Relaxed structures from a DFT study of the solute Cu on the (110) surface of Mo (Im-3m); unreconstructed, with the step along [1-11], on the vicinal (5 4 -1) surface with terraces 11.5 Å wide, one Cu per 8.1 Å of step

They can include metastable forms, forms that only their symmetry keeps from distorting, and reference structures, such as a clean host or a free molecule. Many lattices were held, and may come from another functional.

A slab (1 Cu and 68 Mo atoms), relaxed in PBEsol with the first 33 atoms held:
69
Lattice="8.1268 0 0 0 11.7039 0 0 0 24.6" pbc="T T F"
Mo 0.903 7.524 5.491
Mo 3.612 7.524 5.491
Mo 6.321 7.524 5.491
Mo 1.806 10.032 5.973
Mo 4.515 10.032 5.973
Mo 7.224 10.032 5.973
Mo 0 0.836 6.456
Mo 2.709 0.836 6.456
Mo 5.418 0.836 6.456
Mo 0.903 3.344 6.939
Mo 3.612 3.344 6.939
Mo 6.321 3.344 6.939
Mo 1.806 5.852 7.421
Mo 4.515 5.852 7.421
Mo 7.224 5.852 7.421
Mo 0 8.36 7.904
Mo 2.709 8.36 7.904
Mo 5.418 8.36 7.904
Mo 0.903 10.868 8.387
Mo 3.612 10.868 8.387
Mo 6.321 10.868 8.387
Mo 1.806 1.672 8.869
Mo 4.515 1.672 8.869
Mo 7.224 1.672 8.869
Mo 0 4.18 9.352
Mo 2.709 4.18 9.352
Mo 5.418 4.18 9.352
Mo 0.903 6.688 9.835
Mo 3.612 6.688 9.835
Mo 6.321 6.688 9.835
Mo 1.806 9.196 10.317
Mo 4.515 9.196 10.317
Mo 7.224 9.196 10.317
Mo -0.001 0.005 10.792
Mo 2.708 0.011 10.791
Mo 5.415 0.003 10.788
Mo 0.886 2.529 11.261
Mo 3.588 2.52 11.267
Mo 6.299 2.524 11.259
Mo 4.482 5.047 11.787
Mo 7.19 5.048 11.789
Mo 1.772 5.054 11.786
Mo 2.67 7.543 12.277
Mo 5.376 7.546 12.267
Mo 8.081 7.543 12.281
Mo 0.906 10.038 12.701
Mo 3.606 10.044 12.724
Mo 6.335 10.049 12.757
Mo 1.782 0.824 13.23
Mo 4.509 0.833 13.202
Mo 7.21 0.857 13.182
Mo 2.679 3.358 13.686
Mo 5.389 3.351 13.691
Mo 8.104 3.362 13.687
Mo 0.902 5.88 14.223
Mo 3.604 5.889 14.225
Mo 6.327 5.872 14.22
Mo 7.214 8.334 14.56
Mo 1.804 8.418 14.554
Mo 4.533 8.394 14.575
Cu 8.116 10.896 15.028
Mo 5.348 10.847 15.057
Mo 2.771 10.941 15.072
Mo 3.622 1.649 15.519
Mo 6.359 1.634 15.47
Mo 0.972 1.71 15.524
Mo 1.776 4.113 15.934
Mo 4.514 4.084 15.9
Mo 7.238 4.096 15.919

A slab (1 Cu and 68 Mo atoms), relaxed in PBEsol with the first 33 atoms held:
69
Lattice="8.1268 0 0 0 11.7039 0 0 0 24.6" pbc="T T F"
Mo 0.903 7.524 5.491
Mo 3.612 7.524 5.491
Mo 6.321 7.524 5.491
Mo 1.806 10.032 5.973
Mo 4.515 10.032 5.973
Mo 7.224 10.032 5.973
Mo 0 0.836 6.456
Mo 2.709 0.836 6.456
Mo 5.418 0.836 6.456
Mo 0.903 3.344 6.939
Mo 3.612 3.344 6.939
Mo 6.321 3.344 6.939
Mo 1.806 5.852 7.421
Mo 4.515 5.852 7.421
Mo 7.224 5.852 7.421
Mo 0 8.36 7.904
Mo 2.709 8.36 7.904
Mo 5.418 8.36 7.904
Mo 0.903 10.868 8.387
Mo 3.612 10.868 8.387
Mo 6.321 10.868 8.387
Mo 1.806 1.672 8.869
Mo 4.515 1.672 8.869
Mo 7.224 1.672 8.869
Mo 0 4.18 9.352
Mo 2.709 4.18 9.352
Mo 5.418 4.18 9.352
Mo 0.903 6.688 9.835
Mo 3.612 6.688 9.835
Mo 6.321 6.688 9.835
Mo 1.806 9.196 10.317
Mo 4.515 9.196 10.317
Mo 7.224 9.196 10.317
Mo 0.002 0.004 10.802
Mo 2.71 0.002 10.794
Mo 5.421 0.003 10.796
Mo 0.888 2.525 11.257
Mo 3.596 2.518 11.26
Mo 6.303 2.526 11.261
Mo 1.762 5.047 11.764
Mo 4.467 5.043 11.775
Mo 7.2 5.054 11.787
Mo 2.654 7.521 12.291
Mo 5.378 7.535 12.272
Mo 8.085 7.543 12.261
Mo 0.901 10.037 12.742
Mo 3.605 10.033 12.731
Mo 6.32 10.019 12.732
Mo 1.811 0.84 13.221
Mo 4.519 0.83 13.207
Mo 7.231 0.846 13.215
Mo 2.672 3.371 13.667
Mo 5.389 3.36 13.676
Mo 8.099 3.387 13.682
Mo 3.598 5.878 14.218
Mo 6.263 5.878 14.176
Cu 0.82 5.963 14.263
Mo 1.863 8.428 14.58
Mo 4.533 8.372 14.582
Mo 7.252 8.353 14.577
Mo 5.409 10.892 15.04
Mo 8.115 10.899 15.041
Mo 2.691 10.881 15.071
Mo 0.98 1.704 15.541
Mo 3.64 1.667 15.515
Mo 6.372 1.707 15.496
Mo 1.86 4.071 15.881
Mo 4.515 4.085 15.91
Mo 7.228 4.167 15.862

A slab (1 Cu and 68 Mo atoms), relaxed in PBEsol with the first 33 atoms held:
69
Lattice="8.1268 0 0 0 11.7039 0 0 0 24.6" pbc="T T F"
Mo 0.903 7.524 5.491
Mo 3.612 7.524 5.491
Mo 6.321 7.524 5.491
Mo 1.806 10.032 5.973
Mo 4.515 10.032 5.973
Mo 7.224 10.032 5.973
Mo 0 0.836 6.456
Mo 2.709 0.836 6.456
Mo 5.418 0.836 6.456
Mo 0.903 3.344 6.939
Mo 3.612 3.344 6.939
Mo 6.321 3.344 6.939
Mo 1.806 5.852 7.421
Mo 4.515 5.852 7.421
Mo 7.224 5.852 7.421
Mo 0 8.36 7.904
Mo 2.709 8.36 7.904
Mo 5.418 8.36 7.904
Mo 0.903 10.868 8.387
Mo 3.612 10.868 8.387
Mo 6.321 10.868 8.387
Mo 1.806 1.672 8.869
Mo 4.515 1.672 8.869
Mo 7.224 1.672 8.869
Mo 0 4.18 9.352
Mo 2.709 4.18 9.352
Mo 5.418 4.18 9.352
Mo 0.903 6.688 9.835
Mo 3.612 6.688 9.835
Mo 6.321 6.688 9.835
Mo 1.806 9.196 10.317
Mo 4.515 9.196 10.317
Mo 7.224 9.196 10.317
Mo 2.704 0.007 10.798
Mo 5.411 0.012 10.795
Mo 8.123 0.003 10.792
Mo 0.879 2.523 11.266
Mo 3.589 2.527 11.267
Mo 6.305 2.532 11.273
Mo 7.189 5.046 11.788
Mo 1.767 5.05 11.794
Mo 4.485 5.058 11.774
Mo 2.674 7.545 12.271
Mo 5.377 7.538 12.275
Mo 8.093 7.548 12.267
Mo 0.89 10.039 12.731
Mo 3.6 10.04 12.732
Mo 6.312 10.037 12.737
Mo 1.792 0.84 13.219
Mo 4.51 0.833 13.208
Mo 7.214 0.843 13.213
Mo 2.71 3.336 13.634
Mo -0.001 3.37 13.723
Mo 5.395 3.361 13.687
Mo 3.596 5.829 14.212
Mo 0.887 5.905 14.195
Mo 6.323 5.882 14.221
Mo 1.817 8.376 14.575
Mo 4.534 8.377 14.567
Mo 7.235 8.38 14.583
Mo 2.701 10.886 15.036
Mo 5.411 10.899 15.051
Mo 8.125 10.892 15.063
Mo 0.874 1.617 15.506
Mo 3.605 1.722 15.486
Mo 6.334 1.683 15.512
Cu 1.845 4.086 15.878
Mo 4.572 4.132 15.916
Mo 7.16 4.089 15.918

A slab (1 Cu and 69 Mo atoms), relaxed in PBEsol with the first 33 atoms held:
70
Lattice="8.1268 0 0 0 11.7039 0 0 0 24.6" pbc="T T F"
Mo 0.903 7.524 5.491
Mo 3.612 7.524 5.491
Mo 6.321 7.524 5.491
Mo 1.806 10.032 5.973
Mo 4.515 10.032 5.973
Mo 7.224 10.032 5.973
Mo 0 0.836 6.456
Mo 2.709 0.836 6.456
Mo 5.418 0.836 6.456
Mo 0.903 3.344 6.939
Mo 3.612 3.344 6.939
Mo 6.321 3.344 6.939
Mo 1.806 5.852 7.421
Mo 4.515 5.852 7.421
Mo 7.224 5.852 7.421
Mo 0 8.36 7.904
Mo 2.709 8.36 7.904
Mo 5.418 8.36 7.904
Mo 0.903 10.868 8.387
Mo 3.612 10.868 8.387
Mo 6.321 10.868 8.387
Mo 1.806 1.672 8.869
Mo 4.515 1.672 8.869
Mo 7.224 1.672 8.869
Mo 0 4.18 9.352
Mo 2.709 4.18 9.352
Mo 5.418 4.18 9.352
Mo 0.903 6.688 9.835
Mo 3.612 6.688 9.835
Mo 6.321 6.688 9.835
Mo 1.806 9.196 10.317
Mo 4.515 9.196 10.317
Mo 7.224 9.196 10.317
Mo 2.708 0.007 10.795
Mo 5.413 0.004 10.798
Mo 8.123 0.003 10.798
Mo 0.881 2.528 11.264
Mo 3.588 2.525 11.264
Mo 6.299 2.524 11.265
Mo 1.764 5.047 11.784
Mo 4.49 5.039 11.767
Mo 7.195 5.052 11.792
Mo 2.672 7.549 12.273
Mo 5.387 7.551 12.263
Mo 8.094 7.551 12.275
Mo 3.599 10.036 12.737
Mo 6.302 10.032 12.741
Mo 0.885 10.05 12.725
Mo 1.799 0.838 13.212
Mo 4.507 0.839 13.218
Mo 7.215 0.838 13.213
Mo 2.671 3.359 13.698
Mo 5.39 3.353 13.688
Mo 8.091 3.356 13.693
Mo 3.654 5.866 14.16
Mo 6.335 5.883 14.21
Mo 0.902 5.89 14.257
Mo 1.811 8.413 14.601
Mo 4.512 8.364 14.612
Mo 7.232 8.379 14.583
Mo 2.699 10.888 15.067
Mo 5.398 10.893 15.054
Mo 8.117 10.901 15.055
Mo 0.91 1.649 15.519
Mo 3.626 1.686 15.516
Mo 6.325 1.689 15.516
Mo 1.783 4.091 15.944
Mo 7.218 4.113 15.923
Mo 4.496 4.17 15.923
Cu 2.649 6.576 16.29

A slab (1 Cu and 69 Mo atoms), relaxed in PBEsol with the first 33 atoms held:
70
Lattice="8.1268 0 0 0 11.7039 0 0 0 24.6" pbc="T T F"
Mo 0.903 7.524 5.491
Mo 3.612 7.524 5.491
Mo 6.321 7.524 5.491
Mo 1.806 10.032 5.973
Mo 4.515 10.032 5.973
Mo 7.224 10.032 5.973
Mo 0 0.836 6.456
Mo 2.709 0.836 6.456
Mo 5.418 0.836 6.456
Mo 0.903 3.344 6.939
Mo 3.612 3.344 6.939
Mo 6.321 3.344 6.939
Mo 1.806 5.852 7.421
Mo 4.515 5.852 7.421
Mo 7.224 5.852 7.421
Mo 0 8.36 7.904
Mo 2.709 8.36 7.904
Mo 5.418 8.36 7.904
Mo 0.903 10.868 8.387
Mo 3.612 10.868 8.387
Mo 6.321 10.868 8.387
Mo 1.806 1.672 8.869
Mo 4.515 1.672 8.869
Mo 7.224 1.672 8.869
Mo 0 4.18 9.352
Mo 2.709 4.18 9.352
Mo 5.418 4.18 9.352
Mo 0.903 6.688 9.835
Mo 3.612 6.688 9.835
Mo 6.321 6.688 9.835
Mo 1.806 9.196 10.317
Mo 4.515 9.196 10.317
Mo 7.224 9.196 10.317
Mo 2.706 0.003 10.797
Mo 5.413 0.003 10.793
Mo 8.126 0.004 10.794
Mo 0.882 2.528 11.261
Mo 3.589 2.528 11.26
Mo 6.299 2.527 11.26
Mo 1.769 5.049 11.786
Mo 4.48 5.05 11.788
Mo 7.188 5.053 11.787
Mo 2.688 7.538 12.248
Mo 8.092 7.548 12.273
Mo 5.395 7.553 12.276
Mo 0.891 10.036 12.741
Mo 3.606 10.039 12.732
Mo 6.305 10.04 12.732
Mo 1.801 0.845 13.213
Mo 4.498 0.837 13.211
Mo 7.204 0.859 13.192
Mo 2.672 3.357 13.689
Mo 5.378 3.361 13.689
Mo 8.089 3.365 13.688
Mo 0.907 5.881 14.218
Mo 3.617 5.886 14.213
Mo 6.328 5.889 14.226
Mo 1.847 8.347 14.566
Mo 4.541 8.386 14.587
Mo 7.25 8.384 14.623
Mo 2.692 10.895 15.095
Mo 5.391 10.893 15.07
Mo 8.071 10.936 15.057
Mo 0.925 1.677 15.52
Mo 3.626 1.667 15.52
Mo 6.333 1.675 15.499
Mo 1.814 4.108 15.914
Mo 4.522 4.118 15.912
Mo 7.219 4.112 15.917
Cu 0.999 9.371 16.689
